Relaxed surfaces of GaNF2H2 (P212121)

Miller indices refer to the conventional cell with roughly a = 5.2 Å, b = 5.5 Å, c = 7.5 Å. A slab's termination, or an adsorbate's site, needn't be the most stable one. Unless it was free, the lattice is the bulk crystal's, which may come from another functional.

A (011) slab (24 F, 12 Ga, 24 H and 12 N atoms), relaxed in r2SCAN+rVV10:
72
Lattice="5.3326 0 0 0 9.3278 0 0 0 27.2029" pbc="T T F"
F 1.061 8.114 6.959
F 5.13 2.716 7.529
F 4.486 5.4 7.544
H 2.006 4.984 7.601
H 1.529 3.492 7.998
H 3.725 8.339 8.212
N 2.117 4.267 8.319
Ga 4.023 3.866 8.373
H 0.254 1.156 8.478
Ga 1.369 8.333 8.661
N 3.233 8.366 9.108
N 0.437 0.545 9.287
F 3.365 1.97 9.271
F 0.697 6.784 9.432
H 3.462 7.473 9.55
H 1.096 1.059 9.872
Ga 1.322 4.939 9.968
N 4.86 4.283 10.074
Ga 4.036 0.505 10.246
H 4.273 4.985 10.523
H 4.836 3.462 10.677
F 2.676 5.911 10.736
F 1.876 3.48 11.209
F 2.484 0.804 11.359
F 5.121 1.849 11.55
F 4.579 8.525 11.583
F 0.022 6.104 12.035
H 2.185 8.52 12.136
H 1.618 7.003 12.361
Ga 1.322 2.323 12.658
H 3.733 2.078 12.845
Ga 4.016 7.076 12.816
N 2.212 7.722 12.777
H 0.36 4.551 13.009
F 0.75 0.762 13.648
N 3.059 2.358 13.559
N 0.393 3.748 13.644
F 3.416 5.345 13.554
H 3.027 1.556 14.193
H 1.067 4.029 14.358
N 4.878 7.713 14.426
Ga 1.35 8.359 14.387
Ga 3.988 3.784 14.545
H 4.284 8.431 14.842
H 4.851 6.914 15.067
F 2.689 0.003 15.167
F 1.913 6.909 15.62
F 2.455 4.258 15.653
F 5.15 5.303 15.844
F 4.542 2.627 15.994
F 0.01 0.195 16.467
H 2.17 2.645 16.526
H 1.606 1.122 16.68
Ga 1.37 5.602 16.957
N 2.194 1.824 17.128
Ga 3.989 1.168 17.235
H 3.762 5.048 17.331
H 0.796 7.961 17.653
F 3.363 8.651 17.771
F 0.698 4.137 17.931
N 3.104 5.562 17.916
N 0.567 7.069 18.095
Ga 4.036 7.102 18.542
H 2.921 4.95 18.725
Ga 1.356 2.24 18.83
N 4.784 1.84 18.884
H 1.059 7.095 18.991
H 4.196 2.615 19.205
H 4.672 1.122 19.602
F 1.82 0.707 19.659
F 2.463 3.39 19.673
F 3.727 7.321 20.244

A (001) slab (16 F, 8 Ga, 16 H and 8 N atoms), relaxed in r2SCAN+rVV10:
48
Lattice="5.3326 0 0 0 5.6563 0 0 0 28.765" pbc="T T F"
F 4.777 0.568 7.099
H 2.147 0.679 7.344
F 2.305 3.479 8.209
N 2.226 0.624 8.36
H 1.697 5.443 8.612
Ga 4.104 0.395 8.758
H 4.416 2.848 8.919
Ga 1.413 2.21 9.067
F 5.277 4.732 9.235
N 4.876 2.069 9.39
H 4.732 2.206 10.392
F 3.393 5.621 10.715
F 2.023 2.641 10.773
H 0.389 4.829 10.998
N 0.401 4.835 12.024
F 5.273 1.962 12.183
H 1.024 5.602 12.288
Ga 3.927 5.368 12.529
Ga 1.272 3.183 12.577
H 3.688 2.928 12.744
F 2.571 0.924 12.933
N 3.076 3.687 13.048
H 3.115 3.668 14.073
F 4.597 0.152 14.347
F 0.735 2.98 14.418
H 2.218 0.84 14.692
N 2.257 0.859 15.717
F 2.762 3.752 15.832
H 1.644 0.1 16.021
Ga 4.06 0.355 16.188
Ga 1.406 2.54 16.236
H 4.308 2.774 16.477
F 0.059 4.79 16.582
N 4.932 2.007 16.741
H 4.943 2.001 17.767
F 1.939 2.793 18.05
F 3.309 5.469 17.992
H 0.601 5.034 18.373
N 0.457 4.897 19.375
F 0.056 1.904 19.53
Ga 3.919 5.038 19.698
H 0.917 0.02 19.846
Ga 1.228 3.223 20.007
H 3.636 2.614 20.153
N 3.106 3.452 20.405
F 3.027 0.651 20.556
H 3.186 3.507 21.421
F 0.556 3.396 21.666

A (011) slab (40 F, 20 Ga, 40 H and 20 N atoms), relaxed in r2SCAN+rVV10 with the first 48 atoms held:
120
Lattice="5.3326 0 0 0 9.3278 0 0 0 36.1983" pbc="T T F"
F 0.717 0.811 13.711
N 0.433 3.84 13.775
H 3.1 1.425 14.033
N 4.9 7.676 14.406
Ga 1.368 8.401 14.43
Ga 3.964 3.672 14.48
H 1.063 4.059 14.565
H 4.27 8.38 14.826
H 4.898 6.87 15.058
F 2.754 0.084 15.195
F 2.578 4.142 15.657
F 1.95 7.018 15.735
F 4.616 2.518 15.965
F 5.244 5.395 16.044
F 0.088 0.125 16.506
H 2.232 2.666 16.643
H 1.604 1.156 16.874
H 3.729 5.478 17.136
Ga 1.298 5.865 17.22
Ga 4.035 1.135 17.27
N 2.233 1.86 17.295
H 0.434 8.112 17.668
N 3.099 5.697 17.926
F 3.383 8.726 17.99
F 0.717 4.241 18.209
N 0.433 7.27 18.272
H 3.1 4.855 18.531
N 4.9 1.778 18.903
Ga 1.368 2.503 18.928
Ga 3.964 7.102 18.978
H 1.063 7.489 19.063
H 4.27 2.482 19.324
H 4.898 0.972 19.556
F 2.754 3.513 19.693
F 1.95 1.12 20.233
F 2.578 7.572 20.154
F 4.616 5.948 20.463
F 5.244 8.825 20.542
F 0.088 3.555 21.003
H 2.232 6.096 21.14
H 1.604 4.586 21.372
H 3.729 8.907 21.633
Ga 1.298 9.295 21.718
Ga 4.035 4.565 21.768
N 2.233 5.29 21.793
H 0.434 2.214 22.165
N 3.099 9.127 22.424
F 3.383 2.828 22.487
F 0.817 8.13 6.932
F 4.501 5.355 7.518
F 5.206 2.688 7.57
H 2.04 4.941 7.64
H 3.69 8.287 8.002
H 1.574 3.457 8.067
Ga 4.069 3.833 8.388
N 2.163 4.238 8.37
H 0.335 1.18 8.564
Ga 1.325 8.285 8.593
N 3.218 8.275 8.91
F 3.387 1.911 9.216
N 0.444 0.486 9.318
H 3.458 7.368 9.319
F 0.709 6.742 9.41
H 1.061 0.907 10.013
Ga 1.369 4.933 10.016
Ga 3.989 0.356 10.099
N 4.903 4.26 10.085
H 4.309 4.953 10.538
H 4.89 3.433 10.682
F 2.727 5.963 10.725
F 2.553 0.676 11.248
F 1.934 3.554 11.297
F 4.574 8.42 11.48
F 5.242 1.91 11.593
F 0.081 6.066 12.056
H 2.233 8.531 12.174
H 1.616 7.041 12.419
H 3.696 2.063 12.663
Ga 1.288 2.413 12.752
Ga 4.029 7.033 12.795
N 2.238 7.741 12.829
H 0.438 4.672 13.179
N 3.086 2.273 13.455
F 3.419 5.294 13.515
N 0.42 1.366 22.743
F 0.753 7.673 22.683
H 3.105 8.294 23.019
Ga 3.954 1.226 23.446
N 4.904 5.225 23.369
Ga 1.363 5.934 23.403
H 1.03 1.576 23.535
H 4.282 5.925 23.78
H 4.899 4.436 24.024
F 2.747 6.9 24.142
F 2.576 1.729 24.605
F 1.908 4.547 24.719
F 4.601 0.085 24.901
F 5.219 2.963 24.95
H 2.223 0.206 25.516
F 0.06 7.004 25.473
H 1.643 8.013 25.661
Ga 1.323 3.283 26.099
N 2.237 8.707 26.114
H 3.727 2.731 26.185
Ga 4.035 8.033 26.182
F 3.375 6.224 26.789
N 3.11 3.153 26.88
H 0.792 5.598 26.879
F 0.721 1.727 26.983
N 0.552 4.692 27.289
H 3.001 2.459 27.635
Ga 3.991 4.681 27.605
N 4.829 8.729 27.828
Ga 1.403 9.133 27.81
H 4.24 0.182 28.131
H 1.024 4.679 28.196
F 2.54 0.951 28.628
H 4.706 8.025 28.558
F 1.834 7.611 28.68
F 3.484 4.836 29.266
